Relaxed structures from a DFT study of gaseous AgF2; name: silver difluoride

They can include metastable forms and fragments. An ion may have rearranged or come apart. Learned potentials proposed many of the starting structures.

The neutral form of AgF2 (1 Ag and 2 F atoms, doublet), relaxed in ωB97X-D3(BJ):
3
pbc="F F F"
Ag 0 0.001 -0.001
F -0.881 1.068 1.311
F 0.881 -1.069 -1.31

The cation of AgF2 (1 Ag and 2 F atoms, charge +1, triplet), relaxed in ωB97X-D3(BJ):
3
pbc="F F F"
Ag -0.064 0.079 0.096
F -0.962 1.159 1.426
F 1.026 -1.238 -1.522

The anion of AgF2 (1 Ag and 2 F atoms, charge -1, singlet), relaxed in ωB97X-D3(BJ):
3
pbc="F F F"
Ag 0 0 0
F -0.951 1.134 1.408
F 0.951 -1.134 -1.407
